Relaxed point defects in CsLuSe2 (P63/mmc)

Each is one defect in a periodic cell, named by the atoms that it adds and removes. Nearby atoms may have rearranged, and its site needn't be the most stable one. Unless it was free, the lattice is the bulk crystal's, which may come from another functional.

One Se vacancy (Cs14Lu14Se27, charge +2), loosely relaxed in r2SCAN+rVV10:
55
Lattice="8.2542 7.1483 0 -2.0635 10.7225 0 0 0 16.5549" pbc="T T T"
Lu 0.052 7.081 0.03
Lu 4.168 7.231 0.03
Lu 1.979 10.713 0.033
Lu 4.138 14.296 0.055
Se 2.101 5.909 1.533
Se 6.248 5.992 1.53
Se -0.061 9.527 1.539
Se 4.148 9.585 1.538
Se 6.194 13.031 1.531
Se 2.012 13.14 1.525
Cs 0.004 4.758 4.218
Cs 4.161 4.772 4.194
Cs 2.064 8.338 4.175
Cs 6.191 8.345 4.217
Cs -0.008 11.913 4.219
Cs 4.107 11.933 4.197
Cs 6.181 15.453 4.194
Se -0.001 2.38 6.739
Se 2.066 5.957 6.747
Se 0.001 9.526 6.744
Se 4.124 9.532 6.747
Se 6.193 5.958 6.758
Se 2.063 13.107 6.757
Se 6.189 13.101 6.756
Lu 2.07 3.577 8.279
Lu 0.006 7.145 8.281
Lu 4.128 7.153 8.283
Lu -2.058 10.713 8.278
Lu 2.06 10.72 8.281
Lu 6.187 10.723 8.279
Lu 4.131 14.296 8.293
Se 0.011 4.754 9.794
Se 4.128 4.777 9.81
Se 2.066 8.339 9.807
Se 6.203 8.348 9.793
Se -0.008 11.913 9.794
Se 4.122 11.903 9.809
Se 6.209 15.483 9.811
Cs 6.242 5.999 12.338
Cs 6.21 13.046 12.338
Cs 2.007 13.118 12.337
Cs 0.002 2.385 12.377
Cs 2.028 5.964 12.382
Cs 4.144 9.489 12.383
Cs 0.03 9.562 12.381
Se 4.253 4.852 14.979
Se 3.992 11.972 14.974
Se 6.214 15.342 14.969
Se 0.004 4.666 15.148
Se 2.065 8.336 15.071
Se 6.285 8.392 15.142
Se -0.086 11.961 15.144
Lu 2.311 3.725 16.388
Lu 5.937 10.858 16.392
Lu 6.197 17.579 16.39

One Lu vacancy (Cs14Lu13Se28, charge -3), relaxed in r2SCAN+rVV10:
55
Lattice="8.2542 7.1483 0 -2.0635 10.7225 0 0 0 16.5549" pbc="T T T"
Lu 2.027 3.504 0.004
Lu 4.212 7.141 0.004
Lu -0.035 7.213 -0.001
Se 2.061 5.955 1.474
Se 4.152 9.543 1.53
Se 2.068 13.079 1.528
Se 6.174 13.112 1.531
Se 0.015 2.539 1.605
Se 6.037 5.869 1.613
Se 0.145 9.439 1.602
Cs 6.245 8.322 3.976
Cs -0.035 11.87 3.977
Cs 4.129 11.915 4.047
Cs 6.181 15.539 3.973
Cs 4.012 4.7 4.06
Cs 0.003 4.883 4.06
Cs 2.172 8.272 4.056
Se 0.009 2.385 6.744
Se 6.182 5.959 6.745
Se 0.002 9.519 6.747
Se 4.141 9.523 6.744
Se 2.05 13.096 6.748
Se 6.19 13.117 6.742
Se 2.063 5.956 6.779
Lu 2.065 3.57 8.287
Lu -0.002 7.146 8.287
Lu 4.132 7.149 8.286
Lu -2.06 10.72 8.274
Lu 2.066 10.719 8.264
Lu 6.197 10.72 8.263
Lu 4.131 14.297 8.261
Se 0.005 4.749 9.808
Se 4.145 4.771 9.802
Se 2.055 8.344 9.805
Se 6.195 8.348 9.803
Se 0.013 11.908 9.804
Se 4.133 11.911 9.771
Se 6.187 15.482 9.805
Cs 2.069 5.951 12.502
Cs 4.026 9.594 12.493
Cs 6.194 12.983 12.49
Cs 2.185 13.166 12.489
Cs 0.016 2.326 12.577
Cs 6.232 5.995 12.573
Cs -0.046 9.544 12.573
Se 6.054 8.425 14.948
Se 0.163 11.995 14.936
Se 6.186 15.327 14.944
Se 0.027 4.752 15.019
Se 4.134 4.785 15.022
Se 2.049 8.321 15.019
Se 4.138 11.908 15.075
Lu 1.988 10.721 16.546
Lu 6.236 10.651 16.549
Lu 4.176 14.358 16.545

One interstitial Se atom (Cs14Lu14Se29, charge -2), relaxed in r2SCAN+rVV10:
57
Lattice="8.2542 7.1483 0 -2.0635 10.7225 0 0 0 16.5549" pbc="T T T"
Lu -2.055 10.725 0.545
Se 0.007 2.693 1.406
Se 5.932 5.799 1.417
Se 0.279 9.387 1.398
Se 4.121 9.564 1.392
Se 2.112 13.101 1.384
Se 6.172 13.077 1.39
Se 2.064 5.96 1.47
Se -2.044 10.727 3.294
Cs -0.005 4.698 4.108
Cs 4.174 4.803 4.107
Cs 1.973 8.384 4.117
Cs 4.124 11.891 4.06
Cs 5.719 8.484 4.188
Cs 0.401 12.23 4.182
Cs 6.204 14.995 4.186
Se -0.015 2.409 6.782
Se 6.166 5.932 6.785
Se 2.06 5.958 6.764
Se 0.019 9.533 6.784
Se 4.064 9.577 6.877
Se 6.179 13.029 6.88
Se 2.132 13.134 6.886
Lu 8.249 7.15 8.216
Lu 2.051 3.574 8.304
Lu 4.13 7.139 8.305
Lu 0.004 7.159 8.303
Lu 2.037 10.73 8.358
Lu 6.191 10.695 8.358
Lu 4.151 14.311 8.361
Se 0.012 4.767 9.848
Se 6.209 8.297 9.82
Se -0.046 11.92 9.818
Se 6.22 15.528 9.82
Se 4.123 4.775 9.851
Se 2.059 8.329 9.852
Se 4.128 11.916 9.897
Cs 2.067 5.957 12.382
Cs 4.214 9.48 12.43
Cs 1.983 13.067 12.432
Cs 6.205 13.207 12.434
Cs -0.013 2.341 12.464
Cs 6.241 5.971 12.462
Cs -0.029 9.566 12.461
Se 0.023 4.795 14.878
Se 4.107 4.767 14.874
Se 2.094 8.316 14.869
Se 4.139 11.917 14.874
Se 6.268 8.288 15.079
Se -0.068 11.882 15.07
Se 6.209 15.586 15.081
Lu 2.073 10.715 16.423
Lu 6.203 10.727 16.431
Lu 4.13 14.302 16.425
Lu 2.073 3.589 16.453
Lu 0.023 7.15 16.453
Lu 4.124 7.14 16.464

One interstitial Cs atom (Cs15Lu14Se28, charge +1), relaxed in r2SCAN+rVV10:
57
Lattice="8.2542 7.1483 0 -2.0635 10.7225 0 0 0 16.5549" pbc="T T T"
Se 4.042 9.58 1.405
Se 6.186 13.005 1.399
Se 2.146 13.147 1.398
Se -0.016 2.357 1.526
Se 2.062 5.953 1.528
Se 6.216 5.958 1.525
Se -0.012 9.555 1.529
Cs 0.067 4.609 4.107
Cs 4.23 4.897 4.109
Cs 1.916 8.353 4.109
Cs 5.477 8.631 4.129
Cs 4.12 11.93 4.109
Cs 0.579 12.424 4.127
Cs 6.367 14.713 4.124
Cs 6.185 17.86 4.082
Se -0.018 2.36 6.692
Se 2.062 5.955 6.693
Se 6.216 5.957 6.69
Se -0.014 9.559 6.693
Se 4.032 9.585 6.829
Se 6.183 13 6.834
Se 2.149 13.158 6.833
Lu 2.06 3.586 8.26
Lu 0.01 7.144 8.258
Lu 4.12 7.143 8.257
Lu 8.251 7.151 8.264
Lu 6.181 10.676 8.325
Lu 2.026 10.751 8.324
Lu 4.166 14.317 8.323
Se 0.018 4.758 9.774
Se 4.124 4.788 9.777
Se 2.05 8.325 9.776
Se 6.186 8.295 9.788
Se -0.036 11.941 9.786
Se 4.129 11.917 9.832
Se 6.233 15.507 9.784
Cs -0.03 2.388 12.39
Cs 6.202 5.93 12.389
Cs 2.062 5.954 12.39
Cs 4.117 9.5 12.39
Cs 0.022 9.553 12.389
Cs 2.042 13.128 12.39
Cs 6.225 13.113 12.389
Se 0.019 4.759 15.006
Se 4.125 4.785 15.003
Se 2.052 8.321 15
Se 6.188 8.296 14.993
Se -0.028 11.937 14.991
Se 4.13 11.913 14.954
Se 6.231 15.501 14.992
Lu 2.063 3.582 16.52
Lu 0.01 7.144 16.523
Lu 4.119 7.143 16.524
Lu -2.061 10.721 16.503
Lu 2.031 10.741 16.46
Lu 6.185 10.679 16.46
Lu 4.164 14.313 16.462

One interstitial Lu atom (Cs14Lu15Se28, charge +3), relaxed in r2SCAN+rVV10:
57
Lattice="8.2542 7.1483 0 -2.0635 10.7225 0 0 0 16.5549" pbc="T T T"
Se -0.144 2.442 1.535
Se 6.141 5.925 1.5
Se 2.051 6.01 1.506
Se 4.177 9.517 1.499
Lu 0.006 11.907 1.474
Se 6.188 13.104 1.467
Se 0.012 9.363 1.554
Se 2.202 13.189 1.556
Cs -0.011 4.814 4.228
Cs 4.121 4.801 4.246
Cs 2.1 8.326 4.248
Cs 6.164 8.318 4.249
Cs 4.182 11.898 4.235
Cs 6.151 15.451 4.231
Cs 0.004 11.913 4.649
Se -0.028 2.404 6.783
Se 2.062 5.951 6.762
Se 6.194 5.959 6.764
Se -0.004 9.495 6.785
Se 4.126 9.534 6.765
Se 2.099 13.12 6.784
Se 6.192 13.105 6.772
Lu 2.071 3.587 8.298
Lu 0.004 7.122 8.295
Lu 4.127 7.147 8.277
Lu 8.239 7.145 8.298
Lu 2.079 10.712 8.299
Lu 6.172 10.733 8.296
Lu 4.151 14.312 8.297
Se 0.004 4.745 9.805
Se 4.136 4.762 9.792
Se 2.061 8.336 9.793
Se 6.193 8.345 9.794
Se 0.004 11.914 9.782
Se 4.117 11.926 9.806
Se 6.213 15.497 9.804
Cs 0.033 2.346 12.318
Cs 2.073 5.96 12.269
Cs 6.187 5.958 12.269
Cs 4.127 9.525 12.268
Cs 0.02 9.578 12.316
Cs 2.018 13.101 12.316
Cs 6.198 13.108 12.266
Se -0.037 4.76 14.93
Se 2.049 8.264 14.946
Se 6.125 8.381 14.946
Se 4.145 11.953 14.917
Se 6.217 15.463 14.933
Se 4.195 4.795 14.951
Se 0.005 11.913 15.346
Lu 2.365 10.515 16.337
Lu 2.09 3.935 16.352
Lu 7.923 7.001 16.351
Lu -0.031 7.072 16.472
Lu 4.122 7.147 16.525
Lu 6.133 10.785 16.473
Lu 4.205 14.309 16.469

Lu in place of one Cs atom (Cs13Lu15Se28, charge +2), loosely relaxed in r2SCAN+rVV10:
56
Lattice="8.2542 7.1483 0 -2.0635 10.7225 0 0 0 16.5549" pbc="T T T"
Lu 2.131 3.573 0.039
Lu 6.164 10.771 0.036
Lu 6.172 17.816 0.035
Se 0.005 2.381 1.453
Se 2.016 5.958 1.452
Se 6.162 5.979 1.459
Se 4.158 9.49 1.456
Se 0.03 9.577 1.458
Se 2.069 13.061 1.464
Se 6.226 13.125 1.463
Cs 0.004 4.745 4.179
Cs 4.118 4.764 4.164
Cs 2.059 8.342 4.187
Cs 6.2 8.352 4.179
Cs -0.02 11.912 4.174
Cs 4.129 11.908 4.162
Cs 6.195 15.493 4.161
Se 6.196 5.98 6.74
Se 2.035 13.094 6.747
Se 6.205 13.086 6.745
Se -0.003 2.385 6.764
Se 2.064 5.952 6.772
Se -0.018 9.526 6.774
Se 4.12 9.542 6.77
Lu 4.128 14.297 8.238
Lu 2.048 3.566 8.309
Lu -0.002 7.118 8.296
Lu 4.154 7.164 8.29
Lu 8.249 7.171 8.309
Lu 2.029 10.733 8.295
Lu 6.2 10.71 8.308
Se 4.145 4.768 9.765
Se 2.064 8.336 9.778
Se 4.116 11.926 9.765
Se 6.183 15.477 9.768
Se 0.002 4.69 9.914
Se 6.246 8.375 9.904
Se -0.064 11.95 9.916
Cs 6.187 5.899 12.306
Cs 2.136 5.993 12.295
Cs -0.002 9.458 12.297
Cs 4.071 9.57 12.296
Cs 2.13 13.137 12.304
Cs 6.138 13.146 12.306
Lu 0.017 2.395 13.436
Se 0.02 4.634 14.832
Se 6.33 8.425 14.821
Se -0.111 11.981 14.83
Se 4.119 4.766 14.994
Se 2.07 8.335 14.987
Se 4.143 11.901 14.991
Se 6.199 15.503 14.991
Lu 4.047 7.078 16.529
Lu -0.02 7.257 16.526
Lu 2.17 10.685 16.524
Lu 4.131 14.297 16.492
